Relaxed surfaces of CaCu3Mn2Ru2O12 (Pn-3)

Miller indices refer to the conventional cell with roughly a = 7.3 Å. A slab's termination, or an adsorbate's site, needn't be the most stable one. Unless it was free, the lattice is the bulk crystal's, which may come from another functional.

A (100) slab (4 Ca, 12 Cu, 8 Mn, 48 O and 8 Ru atoms, net moment 18 μB), relaxed in r2SCAN with the first 40 atoms held:
80
Lattice="7.3192 0 0 0 7.3192 0 0 0 28.3909" pbc="T T F"
O 3.957 1.841 6.251
O 7.023 1.819 6.251
O 5.469 4.078 6.441
O 5.511 6.901 6.44
Ru 3.724 0.096 6.84
Mn 7.291 0.074 6.802
Mn 3.689 3.586 6.802
Ru 7.256 3.563 6.84
O 1.825 0.453 7.228
O 1.835 3.206 7.227
O 0.37 5.497 7.191
O 3.292 5.48 7.192
Cu 1.83 5.49 8.515
Ca 5.49 5.49 8.511
O 4.199 0.429 8.636
Cu 1.83 1.829 8.581
O 6.782 3.229 8.635
O 6.755 0.413 8.686
Cu 5.49 1.829 8.669
O 4.225 3.246 8.687
O 0.401 5.464 9.92
O 3.259 5.514 9.92
O 1.855 0.537 10.056
O 1.805 3.122 10.056
Ru 0 0 10.457
Mn 3.66 0 10.457
Mn 0 3.66 10.457
Ru 3.66 3.66 10.457
O 5.514 4.197 10.857
O 5.464 6.782 10.857
O 4.06 1.805 10.994
O 6.919 1.855 10.994
Ca 1.83 1.83 12.287
Cu 5.489 1.83 12.287
O 0.537 4.06 12.262
O 3.122 4.06 12.312
Cu 1.83 5.489 12.287
Cu 5.489 5.489 12.287
O 0.537 6.919 12.312
O 3.122 6.919 12.262
O 6.915 1.804 13.573
O 4.068 1.859 13.583
O 5.455 4.199 13.725
O 5.517 6.783 13.719
Mn 0 0.004 14.114
Ru 3.669 0.007 14.118
Mn 3.659 3.657 14.126
Ru 7.309 3.656 14.106
O 1.804 0.542 14.5
O 1.854 3.126 14.489
O 0.398 5.518 14.626
O 3.262 5.458 14.64
O 6.758 0.425 15.897
Cu 1.862 1.843 15.909
Cu 5.459 1.83 15.933
O 4.168 3.237 15.929
Cu 1.83 5.488 15.907
Ca 5.455 5.482 15.943
O 4.176 0.397 15.992
O 6.783 3.239 15.981
O 0.357 5.486 17.152
O 3.292 5.524 17.205
O 1.857 0.514 17.295
O 1.792 3.199 17.299
Ru 0.064 0.017 17.728
Mn 0.041 3.683 17.759
Ru 3.575 3.718 17.848
Mn 3.567 7.271 17.864
O 5.515 4.177 18.196
O 5.435 6.92 18.34
O 3.723 1.797 18.51
O 7.23 1.891 18.473
Cu 5.473 1.743 18.845
Cu 6.277 5.507 19.345
O 2.985 6.904 19.537
O 2.991 4.074 19.59
O 0.404 4.203 19.569
Cu 1.776 5.501 19.614
O 0.418 6.833 19.627
Ca 1.822 1.753 19.652

A (100) slab with H2O added as an adsorbate (4 Ca, 12 Cu, 2 H, 8 Mn, 49 O and 8 Ru atoms, net moment 18 μB), relaxed in r2SCAN with the first 40 atoms held:
83
Lattice="7.3192 0 0 0 7.3192 0 0 0 28.3909" pbc="T T F"
O 3.957 1.841 6.251
O 7.023 1.819 6.251
O 5.469 4.078 6.441
O 5.511 6.901 6.44
Ru 3.724 0.096 6.84
Mn 7.291 0.074 6.802
Mn 3.689 3.586 6.802
Ru 7.256 3.563 6.84
O 1.825 0.453 7.228
O 1.835 3.206 7.227
O 0.37 5.497 7.191
O 3.292 5.48 7.192
Cu 1.83 5.49 8.515
Ca 5.49 5.49 8.511
O 4.199 0.429 8.636
Cu 1.83 1.829 8.581
O 6.782 3.229 8.635
O 6.755 0.413 8.686
Cu 5.49 1.829 8.669
O 4.225 3.246 8.687
O 0.401 5.464 9.92
O 3.259 5.514 9.92
O 1.855 0.537 10.056
O 1.805 3.122 10.056
Ru 0 0 10.457
Mn 3.66 0 10.457
Mn 0 3.66 10.457
Ru 3.66 3.66 10.457
O 5.514 4.197 10.857
O 5.464 6.782 10.857
O 4.06 1.805 10.994
O 6.919 1.855 10.994
Ca 1.83 1.83 12.287
Cu 5.489 1.83 12.287
O 0.537 4.06 12.262
O 3.122 4.06 12.312
Cu 1.83 5.489 12.287
Cu 5.489 5.489 12.287
O 0.537 6.919 12.312
O 3.122 6.919 12.262
O 6.92 1.804 13.567
O 4.063 1.86 13.583
O 5.449 4.2 13.721
O 5.511 6.784 13.714
Ru 3.661 0.006 14.114
Mn 7.316 0.001 14.104
Mn 3.653 3.657 14.13
Ru 7.311 3.663 14.105
O 1.799 0.541 14.515
O 1.852 3.126 14.509
O 0.398 5.519 14.637
O 3.26 5.461 14.655
O 6.747 0.416 15.883
Cu 1.878 1.834 15.94
Cu 5.435 1.827 15.93
O 4.143 3.243 15.941
O 6.752 3.242 15.944
Cu 1.835 5.488 15.934
O 4.161 0.4 15.989
Ca 5.426 5.491 15.956
O 0.396 5.459 17.19
O 3.264 5.518 17.248
O 1.874 0.547 17.367
O 1.782 3.122 17.393
Ru 0.018 0.036 17.7
Mn 7.308 3.628 17.685
Ru 3.602 3.694 17.888
Mn 3.635 7.304 17.871
O 5.501 4.18 18.159
O 5.443 6.849 18.21
O 7.003 1.874 18.295
O 4 1.794 18.523
Cu 6.239 5.539 19.304
Ca 1.761 1.654 19.574
Cu 5.521 1.853 19.619
O 3.01 4.027 19.611
Cu 1.819 5.534 19.647
O 0.396 6.87 19.571
O 3.043 6.945 19.552
O 0.321 4.24 19.665
H 0.035 3.528 20.335
O 6.909 2.172 20.908
H 6.656 2.138 21.833

A (100) slab with H2O added as an adsorbate (4 Ca, 12 Cu, 2 H, 8 Mn, 49 O and 8 Ru atoms, net moment 18 μB), relaxed in r2SCAN with the first 40 atoms held:
83
Lattice="7.3192 0 0 0 7.3192 0 0 0 28.3909" pbc="T T F"
O 3.957 1.841 6.251
O 7.023 1.819 6.251
O 5.469 4.078 6.441
O 5.511 6.901 6.44
Ru 3.724 0.096 6.84
Mn 7.291 0.074 6.802
Mn 3.689 3.586 6.802
Ru 7.256 3.563 6.84
O 1.825 0.453 7.228
O 1.835 3.206 7.227
O 0.37 5.497 7.191
O 3.292 5.48 7.192
Cu 1.83 5.49 8.515
Ca 5.49 5.49 8.511
O 4.199 0.429 8.636
Cu 1.83 1.829 8.581
O 6.782 3.229 8.635
O 6.755 0.413 8.686
Cu 5.49 1.829 8.669
O 4.225 3.246 8.687
O 0.401 5.464 9.92
O 3.259 5.514 9.92
O 1.855 0.537 10.056
O 1.805 3.122 10.056
Ru 0 0 10.457
Mn 3.66 0 10.457
Mn 0 3.66 10.457
Ru 3.66 3.66 10.457
O 5.514 4.197 10.857
O 5.464 6.782 10.857
O 4.06 1.805 10.994
O 6.919 1.855 10.994
Ca 1.83 1.83 12.287
Cu 5.489 1.83 12.287
O 0.537 4.06 12.262
O 3.122 4.06 12.312
Cu 1.83 5.489 12.287
Cu 5.489 5.489 12.287
O 0.537 6.919 12.312
O 3.122 6.919 12.262
O 6.913 1.806 13.574
O 4.069 1.859 13.584
O 5.453 4.201 13.727
O 5.515 6.783 13.719
Ru 3.667 0.006 14.116
Mn 7.317 0.006 14.112
Mn 3.657 3.657 14.126
Ru 7.308 3.658 14.108
O 1.803 0.543 14.497
O 1.852 3.125 14.481
O 0.393 5.521 14.628
O 3.257 5.458 14.638
O 6.758 0.435 15.892
Cu 1.862 1.847 15.904
Cu 5.454 1.835 15.931
O 4.16 3.238 15.929
Cu 1.824 5.489 15.908
Ca 5.45 5.478 15.943
O 4.174 0.398 15.989
O 6.775 3.247 15.99
O 0.349 5.497 17.158
O 3.295 5.523 17.2
O 1.861 0.514 17.285
O 1.781 3.229 17.263
Ru 0.068 0.036 17.721
Mn 0.037 3.684 17.762
Ru 3.547 3.715 17.856
Mn 3.569 7.274 17.852
O 5.499 4.175 18.214
O 5.434 6.951 18.329
O 3.713 1.795 18.52
O 7.252 1.905 18.485
Cu 5.477 1.784 18.801
Cu 6.251 5.545 19.332
O 3.014 6.867 19.528
O 2.964 4.07 19.584
O 0.352 4.258 19.6
Cu 1.768 5.506 19.619
O 0.419 6.856 19.624
Ca 1.833 1.585 19.774
H 0.411 3.341 20.942
O 0.699 2.625 21.584
H 7.223 2.298 22.01

A (100) slab with H2O added as an adsorbate (4 Ca, 12 Cu, 2 H, 8 Mn, 49 O and 8 Ru atoms, net moment 18 μB), relaxed in r2SCAN with the first 40 atoms held:
83
Lattice="7.3192 0 0 0 7.3192 0 0 0 28.3909" pbc="T T F"
Ca 1.841 1.764 6.236
O 0.423 6.823 6.239
O 3.006 4.067 6.302
O 0.415 4.192 6.307
Cu 1.788 5.494 6.266
O 2.996 6.903 6.35
Cu 6.282 5.495 6.527
Cu 5.483 1.744 7.024
O 3.738 1.793 7.388
O 7.238 1.882 7.405
O 5.443 6.908 7.542
O 5.524 4.169 7.685
Ru 3.59 3.715 8.047
Mn 3.585 7.269 8.02
Ru 0.072 0.006 8.134
Mn 0.046 3.676 8.117
O 1.866 0.501 8.574
O 1.798 3.192 8.575
O 0.365 5.477 8.708
O 3.305 5.523 8.676
O 4.197 0.401 9.92
Cu 1.83 1.83 9.945
Cu 5.489 1.83 9.945
O 6.782 3.259 9.92
Cu 1.83 5.489 9.945
Ca 5.489 5.489 9.945
O 6.782 0.401 9.97
O 4.197 3.259 9.97
O 0.401 5.514 11.237
O 3.259 5.464 11.237
O 1.805 0.537 11.374
O 1.855 3.122 11.374
Mn 0 0 11.774
Ru 3.66 0 11.774
Ru 0 3.66 11.774
Mn 3.66 3.66 11.774
O 5.464 4.197 12.175
O 5.514 6.782 12.175
O 6.919 1.805 12.312
O 4.06 1.855 12.312
Ca 1.826 1.825 13.611
Cu 5.492 1.827 13.61
O 0.556 4.062 13.616
O 3.136 4.07 13.569
Cu 1.832 5.485 13.587
Cu 5.487 5.492 13.611
O 0.532 6.901 13.585
O 3.115 6.903 13.615
O 4.057 1.797 14.893
O 6.917 1.856 14.907
O 5.522 4.201 15.032
O 5.461 6.777 15.051
Mn 0.016 3.684 15.412
Ru 3.656 3.663 15.44
Ru 0.007 7.301 15.448
Mn 3.637 7.293 15.422
O 1.851 0.54 15.83
O 1.809 3.116 15.826
O 0.397 5.459 16.046
O 3.248 5.502 16.048
Cu 5.491 1.817 17.222
O 4.223 3.23 17.206
O 6.777 3.223 17.245
O 4.207 0.406 17.255
O 6.779 0.419 17.292
Cu 1.827 1.831 17.289
Cu 1.826 5.478 17.408
Ca 5.474 5.48 17.374
O 1.809 0.445 18.618
O 1.829 3.203 18.65
O 0.354 5.5 18.685
O 3.279 5.472 18.737
Ru 3.701 0.091 19.045
Ru 7.249 3.559 19.031
Mn 7.288 0.059 19.061
Mn 3.681 3.573 19.093
O 5.464 4.064 19.46
O 5.506 6.883 19.471
O 3.922 1.826 19.664
O 7.019 1.813 19.657
O 0.26 7.038 21.132
H 6.711 6.613 21.237
H 0.097 0.643 21.38

A (100) slab with NH3 added as an adsorbate (4 Ca, 12 Cu, 3 H, 8 Mn, 1 N, 48 O and 8 Ru atoms, net moment 18 μB), relaxed in r2SCAN with the first 40 atoms held:
84
Lattice="7.3192 0 0 0 7.3192 0 0 0 28.3909" pbc="T T F"
Ca 1.841 1.764 6.236
O 0.423 6.823 6.239
O 3.006 4.067 6.302
O 0.415 4.192 6.307
Cu 1.788 5.494 6.266
O 2.996 6.903 6.35
Cu 6.282 5.495 6.527
Cu 5.483 1.744 7.024
O 3.738 1.793 7.388
O 7.238 1.882 7.405
O 5.443 6.908 7.542
O 5.524 4.169 7.685
Ru 3.59 3.715 8.047
Mn 3.585 7.269 8.02
Ru 0.072 0.006 8.134
Mn 0.046 3.676 8.117
O 1.866 0.501 8.574
O 1.798 3.192 8.575
O 0.365 5.477 8.708
O 3.305 5.523 8.676
O 4.197 0.401 9.92
Cu 1.83 1.83 9.945
Cu 5.489 1.83 9.945
O 6.782 3.259 9.92
Cu 1.83 5.489 9.945
Ca 5.489 5.489 9.945
O 6.782 0.401 9.97
O 4.197 3.259 9.97
O 0.401 5.514 11.237
O 3.259 5.464 11.237
O 1.805 0.537 11.374
O 1.855 3.122 11.374
Mn 0 0 11.774
Ru 3.66 0 11.774
Ru 0 3.66 11.774
Mn 3.66 3.66 11.774
O 5.464 4.197 12.175
O 5.514 6.782 12.175
O 6.919 1.805 12.312
O 4.06 1.855 12.312
Ca 1.829 1.835 13.615
Cu 5.491 1.831 13.606
O 0.543 4.064 13.642
O 3.134 4.072 13.573
Cu 1.826 5.483 13.591
Cu 5.491 5.488 13.608
O 0.526 6.902 13.575
O 3.105 6.907 13.612
O 4.061 1.803 14.896
O 6.927 1.859 14.886
O 5.527 4.198 15.031
O 5.456 6.776 15.036
Mn 0.015 3.678 15.437
Ru 3.66 3.672 15.446
Ru 0.005 7.31 15.438
Mn 3.641 7.296 15.423
O 1.851 0.545 15.835
O 1.81 3.12 15.834
O 0.416 5.464 16.042
O 3.26 5.511 16.059
O 6.754 0.417 17.202
Cu 5.507 1.847 17.201
O 4.229 3.245 17.212
O 6.798 3.24 17.228
O 4.207 0.445 17.262
Cu 1.821 1.839 17.307
Cu 1.837 5.494 17.423
Ca 5.512 5.479 17.386
O 1.828 0.468 18.662
O 1.846 3.219 18.661
O 0.372 5.524 18.717
O 3.28 5.488 18.764
Ru 3.734 0.114 19.053
Mn 7.289 0.095 19.066
Mn 3.708 3.585 19.08
Ru 7.287 3.589 19.102
O 5.464 4.082 19.466
O 5.52 6.909 19.473
O 7.015 1.813 19.631
O 3.943 1.85 19.692
N 0.45 4.068 21.113
H 1.193 4.759 21.12
H 6.928 4.464 21.52
H 0.728 3.237 21.621

A (100) slab with NH3 added as an adsorbate (4 Ca, 12 Cu, 3 H, 8 Mn, 1 N, 48 O and 8 Ru atoms, net moment 18 μB), relaxed in r2SCAN with the first 40 atoms held:
84
Lattice="7.3192 0 0 0 7.3192 0 0 0 28.3909" pbc="T T F"
O 3.957 1.841 6.251
O 7.023 1.819 6.251
O 5.469 4.078 6.441
O 5.511 6.901 6.44
Ru 3.724 0.096 6.84
Mn 7.291 0.074 6.802
Mn 3.689 3.586 6.802
Ru 7.256 3.563 6.84
O 1.825 0.453 7.228
O 1.835 3.206 7.227
O 0.37 5.497 7.191
O 3.292 5.48 7.192
Cu 1.83 5.49 8.515
Ca 5.49 5.49 8.511
O 4.199 0.429 8.636
Cu 1.83 1.829 8.581
O 6.782 3.229 8.635
O 6.755 0.413 8.686
Cu 5.49 1.829 8.669
O 4.225 3.246 8.687
O 0.401 5.464 9.92
O 3.259 5.514 9.92
O 1.855 0.537 10.056
O 1.805 3.122 10.056
Ru 0 0 10.457
Mn 3.66 0 10.457
Mn 0 3.66 10.457
Ru 3.66 3.66 10.457
O 5.514 4.197 10.857
O 5.464 6.782 10.857
O 4.06 1.805 10.994
O 6.919 1.855 10.994
Ca 1.83 1.83 12.287
Cu 5.489 1.83 12.287
O 0.537 4.06 12.262
O 3.122 4.06 12.312
Cu 1.83 5.489 12.287
Cu 5.489 5.489 12.287
O 0.537 6.919 12.312
O 3.122 6.919 12.262
O 6.917 1.803 13.569
O 4.063 1.86 13.582
O 5.453 4.198 13.72
O 5.513 6.783 13.717
Ru 3.663 0.005 14.116
Mn 7.317 0 14.109
Mn 3.656 3.658 14.123
Ru 7.308 3.657 14.102
O 1.801 0.54 14.512
O 1.853 3.126 14.499
O 0.401 5.517 14.628
O 3.263 5.46 14.651
O 6.757 0.429 15.892
Cu 1.86 1.84 15.926
Cu 5.451 1.834 15.936
O 4.161 3.249 15.927
Cu 1.828 5.485 15.925
Ca 5.442 5.486 15.948
O 4.171 0.398 15.991
O 6.776 3.239 15.96
O 0.365 5.476 17.161
O 3.252 5.526 17.243
O 1.852 0.554 17.361
O 1.784 3.146 17.361
Ru 0.014 0.025 17.715
Mn 0.005 3.653 17.736
Ru 3.633 3.694 17.859
Mn 3.627 7.304 17.85
O 5.515 4.163 18.154
O 5.433 6.824 18.238
O 3.968 1.807 18.434
O 7 1.885 18.383
Cu 6.299 5.47 19.307
Ca 1.811 1.837 19.422
Cu 5.608 1.592 19.588
O 3.034 4.034 19.59
O 0.407 4.166 19.553
Cu 1.791 5.511 19.599
O 0.365 6.86 19.619
O 3.007 6.966 19.56
H 4.113 0.208 20.757
N 4.856 0.804 21.199
H 5.528 0.205 21.664
H 4.448 1.413 21.898

A (100) slab with NH3 added as an adsorbate (4 Ca, 12 Cu, 3 H, 8 Mn, 1 N, 48 O and 8 Ru atoms, net moment 18 μB), relaxed in r2SCAN with the first 40 atoms held:
84
Lattice="7.3192 0 0 0 7.3192 0 0 0 28.3909" pbc="T T F"
O 3.957 1.841 6.251
O 7.023 1.819 6.251
O 5.469 4.078 6.441
O 5.511 6.901 6.44
Ru 3.724 0.096 6.84
Mn 7.291 0.074 6.802
Mn 3.689 3.586 6.802
Ru 7.256 3.563 6.84
O 1.825 0.453 7.228
O 1.835 3.206 7.227
O 0.37 5.497 7.191
O 3.292 5.48 7.192
Cu 1.83 5.49 8.515
Ca 5.49 5.49 8.511
O 4.199 0.429 8.636
Cu 1.83 1.829 8.581
O 6.782 3.229 8.635
O 6.755 0.413 8.686
Cu 5.49 1.829 8.669
O 4.225 3.246 8.687
O 0.401 5.464 9.92
O 3.259 5.514 9.92
O 1.855 0.537 10.056
O 1.805 3.122 10.056
Ru 0 0 10.457
Mn 3.66 0 10.457
Mn 0 3.66 10.457
Ru 3.66 3.66 10.457
O 5.514 4.197 10.857
O 5.464 6.782 10.857
O 4.06 1.805 10.994
O 6.919 1.855 10.994
Ca 1.83 1.83 12.287
Cu 5.489 1.83 12.287
O 0.537 4.06 12.262
O 3.122 4.06 12.312
Cu 1.83 5.489 12.287
Cu 5.489 5.489 12.287
O 0.537 6.919 12.312
O 3.122 6.919 12.262
O 6.918 1.804 13.571
O 4.066 1.859 13.584
O 5.454 4.2 13.724
O 5.516 6.782 13.716
Mn 0.001 0.004 14.113
Ru 3.666 0.004 14.117
Mn 3.657 3.659 14.122
Ru 7.311 3.655 14.105
O 1.804 0.546 14.505
O 1.855 3.132 14.498
O 0.397 5.517 14.637
O 3.26 5.458 14.65
O 6.747 0.413 15.901
Cu 5.453 1.827 15.943
Cu 1.86 1.852 15.915
O 4.167 3.248 15.929
Cu 1.825 5.481 15.931
Ca 5.461 5.468 15.917
O 4.185 0.379 15.987
O 6.776 3.236 15.972
O 0.358 5.487 17.179
O 3.274 5.526 17.237
O 1.859 0.541 17.305
O 1.79 3.16 17.361
Ru 0.044 0.04 17.721
Mn 0 3.636 17.757
Mn 3.585 7.293 17.839
Ru 3.632 3.696 17.85
O 5.512 4.205 18.162
O 3.905 1.806 18.389
O 7.05 1.879 18.394
O 5.435 6.97 18.416
Cu 6.31 5.515 19.329
Ca 1.828 1.8 19.446
Cu 5.419 1.275 19.548
O 3.002 6.971 19.528
O 3.047 4.029 19.614
O 0.384 4.176 19.599
Cu 1.804 5.509 19.62
O 0.408 6.868 19.626
H 4.613 3.32 20.623
H 6.261 3.259 20.688
N 5.409 2.719 20.878
H 5.359 2.513 21.868
